Relaxed crystal structures

Mo6AgC (R-3m), relaxed in r2SCAN:
{"group": "R-3m", "cell": {"a": 2.99, "c": 46.82}, "sites": [["Mo", "6c", 0, 0, 0.1403], ["Mo", "6c", 0, 0, 0.2822], ["Mo", "6c", 0, 0, 0.4246], ["Ag", "3a", 0, 0, 0], ["C", "3b", 0, 0, 0.5]]}

Mo6AgC (I4mm), relaxed in r2SCAN:
{"group": "I4mm", "cell": {"a": 3.159, "c": 23.849}, "sites": [["Ag", "2a", 0, 0, 0], ["Mo", "2a", 0, 0, 0.577], ["Mo", "2a", 0, 0, 0.1297], ["Mo", "2a", 0, 0, 0.7233], ["C", "2a", 0, 0, 0.2147], ["Mo", "2a", 0, 0, 0.3007], ["Mo", "2a", 0, 0, 0.8654], ["Mo", "2a", 0, 0, 0.4263]]}

Mo6AgC (Cm), relaxed in r2SCAN:
{"group": "Cm", "cell": {"a": 166.074, "b": 3.103, "c": 4.555, "beta": 89.85}, "sites": [["Mo", "2a", 0.9978, 0, 0], ["Mo", "2a", 0.5123, 0, 0.02], ["Mo", "2a", 0.0282, 0, 0.0356], ["Mo", "2a", 0.544, 0, 0.0168], ["Mo", "2a", 0.0598, 0, 0.0337], ["Mo", "2a", 0.5757, 0, 0.0138], ["Mo", "2a", 0.0916, 0, 0.0308], ["Mo", "2a", 0.6074, 0, 0.0107], ["Mo", "2a", 0.1233, 0, 0.0267], ["Mo", "2a", 0.6393, 0, 0.009], ["Mo", "2a", 0.1574, 0, -0.0323], ["Mo", "2a", 0.5023, 0, 0.557], ["Mo", "2a", 0.0181, 0, 0.5205], ["Mo", "2a", 0.5341, 0, 0.5354], ["Mo", "2a", 0.05, 0, 0.5166], ["Mo", "2a", 0.5659, 0, 0.5331], ["Mo", "2a", 0.0818, 0, 0.513], ["Mo", "2a", 0.5976, 0, 0.5297], ["Mo", "2a", 0.1135, 0, 0.5101], ["Mo", "2a", 0.6294, 0, 0.5296], ["Mo", "2a", 0.145, 0, 0.5128], ["Mo", "2a", 0.659, 0, 0.4437], ["C", "2a", 0.0072, 0, 0.2831], ["C", "2a", 0.5232, 0, 0.7779], ["C", "2a", 0.0391, 0, 0.2765], ["C", "2a", 0.5549, 0, 0.7753], ["C", "2a", 0.0708, 0, 0.2734], ["C", "2a", 0.5867, 0, 0.772], ["C", "2a", 0.1025, 0, 0.2703], ["C", "2a", 0.6184, 0, 0.7691], ["C", "2a", 0.1342, 0, 0.2649], ["C", "2a", 0.6501, 0, 0.774], ["Mo", "2a", 0.6717, 0, -0.0542], ["Mo", "2a", 0.1717, 0, 0.4507], ["Mo", "2a", 0.185, 0, -0.0524], ["Mo", "2a", 0.6851, 0, 0.4451], ["Mo", "2a", 0.6984, 0, -0.0556], ["Mo", "2a", 0.1984, 0, 0.4455], ["Mo", "2a", 0.2117, 0, -0.056], ["Mo", "2a", 0.7117, 0, 0.4433], ["Mo", "2a", 0.7251, 0, -0.0579], ["Mo", "2a", 0.2251, 0, 0.4426], ["Mo", "2a", 0.2384, 0, -0.0588], ["Mo", "2a", 0.7384, 0, 0.4411], ["Mo", "2a", 0.7518, 0, -0.06], ["Mo", "2a", 0.2518, 0, 0.44], ["Mo", "2a", 0.2651, 0, -0.0612], ["Mo", "2a", 0.7651, 0, 0.4388], ["Mo", "2a", 0.7785, 0, -0.0624], ["Mo", "2a", 0.2785, 0, 0.4375], ["Mo", "2a", 0.2918, 0, -0.0638], ["Mo", "2a", 0.7918, 0, 0.4364], ["Mo", "2a", 0.8051, 0, -0.0649], ["Mo", "2a", 0.3051, 0, 0.435], ["Mo", "2a", 0.3185, 0, -0.0662], ["Mo", "2a", 0.8185, 0, 0.4338], ["Mo", "2a", 0.8318, 0, -0.0674], ["Mo", "2a", 0.3318, 0, 0.4326], ["Mo", "2a", 0.3452, 0, -0.0686], ["Mo", "2a", 0.8452, 0, 0.4314], ["Mo", "2a", 0.8585, 0, -0.0698], ["Mo", "2a", 0.3585, 0, 0.4302], ["Mo", "2a", 0.3719, 0, -0.071], ["Mo", "2a", 0.8719, 0, 0.429], ["Mo", "2a", 0.8852, 0, -0.0721], ["Mo", "2a", 0.3852, 0, 0.4278], ["Mo", "2a", 0.3986, 0, -0.0737], ["Mo", "2a", 0.8986, 0, 0.4255], ["Mo", "2a", 0.9114, 0, -0.0796], ["Mo", "2a", 0.4118, 0, 0.426], ["Ag", "2a", 0.4255, 0, -0.0094], ["Ag", "2a", 0.927, 0, 0.4913], ["Ag", "2a", 0.9395, 0, 0.0041], ["Ag", "2a", 0.4423, 0, 0.5045], ["Ag", "2a", 0.4538, 0, 0.004], ["Ag", "2a", 0.9572, 0, 0.5034], ["Ag", "2a", 0.9683, 0, 0.0008], ["Ag", "2a", 0.472, 0, 0.5006], ["Ag", "2a", 0.4829, 0, 0.004], ["Ag", "2a", 0.9869, 0, 0.5029]]}

Mo6AgC (P4mm), relaxed in r2SCAN:
{"group": "P4mm", "cell": {"a": 3.128, "c": 119.321}, "sites": [["Mo", "1a", 0, 0, 0], ["C", "1b", 0.5, 0.5, -0.0018], ["Mo", "1b", 0.5, 0.5, 0.0169], ["C", "1a", 0, 0, 0.0169], ["Mo", "1a", 0, 0, 0.0359], ["C", "1b", 0.5, 0.5, 0.035], ["Mo", "1b", 0.5, 0.5, 0.053], ["C", "1a", 0, 0, 0.0537], ["Mo", "1a", 0, 0, 0.0722], ["C", "1b", 0.5, 0.5, 0.0715], ["Mo", "1b", 0.5, 0.5, 0.0896], ["C", "1a", 0, 0, 0.0901], ["Mo", "1a", 0, 0, 0.1083], ["C", "1b", 0.5, 0.5, 0.1079], ["Mo", "1b", 0.5, 0.5, 0.126], ["C", "1a", 0, 0, 0.1261], ["Mo", "1a", 0, 0, 0.1438], ["C", "1b", 0.5, 0.5, 0.1447], ["Mo", "1b", 0.5, 0.5, 0.1625], ["C", "1a", 0, 0, 0.162], ["Mo", "1a", 0, 0, 0.1791], ["Mo", "1b", 0.5, 0.5, 0.192], ["Mo", "1a", 0, 0, 0.2053], ["Mo", "1b", 0.5, 0.5, 0.2185], ["Mo", "1a", 0, 0, 0.2318], ["Mo", "1b", 0.5, 0.5, 0.2451], ["Mo", "1a", 0, 0, 0.2584], ["Mo", "1b", 0.5, 0.5, 0.2716], ["Mo", "1a", 0, 0, 0.2849], ["Mo", "1b", 0.5, 0.5, 0.2981], ["Mo", "1a", 0, 0, 0.3114], ["Mo", "1b", 0.5, 0.5, 0.3247], ["Mo", "1a", 0, 0, 0.3379], ["Mo", "1b", 0.5, 0.5, 0.3512], ["Mo", "1a", 0, 0, 0.3645], ["Mo", "1b", 0.5, 0.5, 0.3778], ["Mo", "1a", 0, 0, 0.391], ["Mo", "1b", 0.5, 0.5, 0.4043], ["Mo", "1a", 0, 0, 0.4176], ["Mo", "1b", 0.5, 0.5, 0.4308], ["Mo", "1a", 0, 0, 0.4441], ["Mo", "1b", 0.5, 0.5, 0.4574], ["Mo", "1a", 0, 0, 0.4706], ["Mo", "1b", 0.5, 0.5, 0.4839], ["Mo", "1a", 0, 0, 0.4972], ["Mo", "1b", 0.5, 0.5, 0.5105], ["Mo", "1a", 0, 0, 0.5237], ["Mo", "1b", 0.5, 0.5, 0.537], ["Mo", "1a", 0, 0, 0.5503], ["Mo", "1b", 0.5, 0.5, 0.5636], ["Mo", "1a", 0, 0, 0.5768], ["Mo", "1b", 0.5, 0.5, 0.5901], ["Mo", "1a", 0, 0, 0.6033], ["Mo", "1b", 0.5, 0.5, 0.6166], ["Mo", "1a", 0, 0, 0.6299], ["Mo", "1b", 0.5, 0.5, 0.6432], ["Mo", "1a", 0, 0, 0.6564], ["Mo", "1b", 0.5, 0.5, 0.6697], ["Mo", "1a", 0, 0, 0.683], ["Mo", "1b", 0.5, 0.5, 0.6962], ["Mo", "1a", 0, 0, 0.7095], ["Mo", "1b", 0.5, 0.5, 0.7228], ["Mo", "1a", 0, 0, 0.7361], ["Mo", "1b", 0.5, 0.5, 0.7493], ["Mo", "1a", 0, 0, 0.7626], ["Mo", "1b", 0.5, 0.5, 0.7757], ["Mo", "1a", 0, 0, 0.7892], ["Mo", "1b", 0.5, 0.5, 0.8023], ["Mo", "1a", 0, 0, 0.8157], ["Mo", "1b", 0.5, 0.5, 0.8278], ["Ag", "1a", 0, 0, 0.8438], ["Ag", "1b", 0.5, 0.5, 0.8587], ["Ag", "1a", 0, 0, 0.8738], ["Ag", "1b", 0.5, 0.5, 0.8889], ["Ag", "1a", 0, 0, 0.904], ["Ag", "1b", 0.5, 0.5, 0.9191], ["Ag", "1a", 0, 0, 0.9342], ["Ag", "1b", 0.5, 0.5, 0.9494], ["Ag", "1a", 0, 0, 0.9644], ["Ag", "1b", 0.5, 0.5, 0.9795]]}

Mo6AgC (R-3), relaxed in r2SCAN:
{"group": "R-3", "cell": {"a": 7.598, "c": 7.058}, "sites": [["Ag", "3a", 0, 0, 0], ["C", "3b", 0, 0, 0.5], ["Mo", "18f", 0.4238, 0.1268, 0.0015]]}

Mo6AgC (Amm2), relaxed in r2SCAN:
{"group": "Amm2", "cell": {"a": 4.383, "b": 4.385, "c": 122.255}, "sites": [["Mo", "2a", 0, 0, 0.9992], ["Mo", "2b", 0.5, 0, 0.5006], ["C", "2b", 0.5, 0, 0.9985], ["Mo", "2b", 0.5, 0, 0.0155], ["Mo", "2a", 0, 0, 0.5142], ["C", "2a", 0, 0, 0.0153], ["Mo", "2a", 0, 0, 0.032], ["Mo", "2b", 0.5, 0, 0.531], ["C", "2a", 0, 0, 0.5314], ["Mo", "2a", 0, 0, 0.5481], ["Mo", "2b", 0.5, 0, 0.047], ["C", "2b", 0.5, 0, 0.5476], ["Mo", "2b", 0.5, 0, 0.5643], ["Mo", "2a", 0, 0, 0.0631], ["C", "2b", 0.5, 0, 0.0637], ["Mo", "2b", 0.5, 0, 0.0805], ["Mo", "2a", 0, 0, 0.5793], ["C", "2a", 0, 0, 0.0798], ["Mo", "2a", 0, 0, 0.0965], ["Mo", "2b", 0.5, 0, 0.5954], ["C", "2a", 0, 0, 0.596], ["Mo", "2a", 0, 0, 0.6129], ["Mo", "2b", 0.5, 0, 0.1116], ["C", "2b", 0.5, 0, 0.6121], ["Mo", "2b", 0.5, 0, 0.6288], ["Mo", "2a", 0, 0, 0.1273], ["C", "2b", 0.5, 0, 0.1282], ["Mo", "2b", 0.5, 0, 0.1451], ["Mo", "2a", 0, 0, 0.6456], ["C", "2a", 0, 0, 0.1439], ["Mo", "2a", 0, 0, 0.1606], ["Mo", "2b", 0.5, 0, 0.6592], ["Mo", "2b", 0.5, 0, 0.1727], ["Mo", "2a", 0, 0, 0.6725], ["Mo", "2a", 0, 0, 0.1858], ["Mo", "2b", 0.5, 0, 0.6855], ["Mo", "2b", 0.5, 0, 0.1986], ["Mo", "2a", 0, 0, 0.6987], ["Mo", "2a", 0, 0, 0.2118], ["Mo", "2b", 0.5, 0, 0.7117], ["Mo", "2b", 0.5, 0, 0.2248], ["Mo", "2a", 0, 0, 0.7247], ["Mo", "2a", 0, 0, 0.2378], ["Mo", "2b", 0.5, 0, 0.7377], ["Mo", "2b", 0.5, 0, 0.2508], ["Mo", "2a", 0, 0, 0.7508], ["Mo", "2a", 0, 0, 0.2638], ["Mo", "2b", 0.5, 0, 0.7638], ["Mo", "2b", 0.5, 0, 0.2768], ["Mo", "2a", 0, 0, 0.7768], ["Mo", "2a", 0, 0, 0.2899], ["Mo", "2b", 0.5, 0, 0.7899], ["Mo", "2b", 0.5, 0, 0.3029], ["Mo", "2a", 0, 0, 0.8029], ["Mo", "2a", 0, 0, 0.316], ["Mo", "2b", 0.5, 0, 0.816], ["Mo", "2b", 0.5, 0, 0.3289], ["Mo", "2a", 0, 0, 0.8289], ["Mo", "2a", 0, 0, 0.342], ["Mo", "2b", 0.5, 0, 0.842], ["Mo", "2b", 0.5, 0, 0.3549], ["Mo", "2a", 0, 0, 0.8549], ["Mo", "2a", 0, 0, 0.3681], ["Mo", "2b", 0.5, 0, 0.8681], ["Mo", "2b", 0.5, 0, 0.381], ["Mo", "2a", 0, 0, 0.881], ["Mo", "2a", 0, 0, 0.3941], ["Mo", "2b", 0.5, 0, 0.8941], ["Mo", "2b", 0.5, 0, 0.4062], ["Mo", "2a", 0, 0, 0.9062], ["Ag", "2a", 0, 0, 0.422], ["Ag", "2b", 0.5, 0, 0.9221], ["Ag", "2b", 0.5, 0, 0.4369], ["Ag", "2a", 0, 0, 0.9369], ["Ag", "2a", 0, 0, 0.4517], ["Ag", "2b", 0.5, 0, 0.952], ["Ag", "2b", 0.5, 0, 0.4668], ["Ag", "2a", 0, 0, 0.9669], ["Ag", "2a", 0, 0, 0.4831], ["Ag", "2b", 0.5, 0, 0.9808]]}

Mo6AgC (P4/nmm), relaxed in r2SCAN:
{"group": "P4/nmm", "origin": 2, "cell": {"a": 3.123, "c": 72.155}, "sites": [["Mo", "2c", 0.25, 0.25, 0.0165], ["Mo", "2c", 0.25, 0.25, 0.0638], ["Mo", "2c", 0.25, 0.25, 0.1077], ["Mo", "2c", 0.25, 0.25, 0.1517], ["Mo", "2c", 0.25, 0.25, 0.1956], ["Mo", "2c", 0.25, 0.25, 0.2395], ["Mo", "2c", 0.25, 0.25, 0.2835], ["Mo", "2c", 0.25, 0.25, 0.3273], ["Mo", "2c", 0.25, 0.25, 0.377], ["Mo", "2c", 0.25, 0.25, 0.5951], ["Mo", "2c", 0.25, 0.25, 0.6514], ["Mo", "2c", 0.25, 0.25, 0.6947], ["Mo", "2c", 0.25, 0.25, 0.7386], ["Mo", "2c", 0.25, 0.25, 0.7825], ["Mo", "2c", 0.25, 0.25, 0.8263], ["Mo", "2c", 0.25, 0.25, 0.8702], ["Mo", "2c", 0.25, 0.25, 0.9142], ["Mo", "2c", 0.25, 0.25, 0.9575], ["Ag", "2c", 0.25, 0.25, 0.4377], ["Ag", "2c", 0.25, 0.25, 0.4875], ["Ag", "2c", 0.25, 0.25, 0.5375], ["C", "2c", 0.25, 0.25, 0.4063], ["C", "2c", 0.25, 0.25, 0.6233], ["C", "2c", 0.25, 0.25, 0.9864]]}
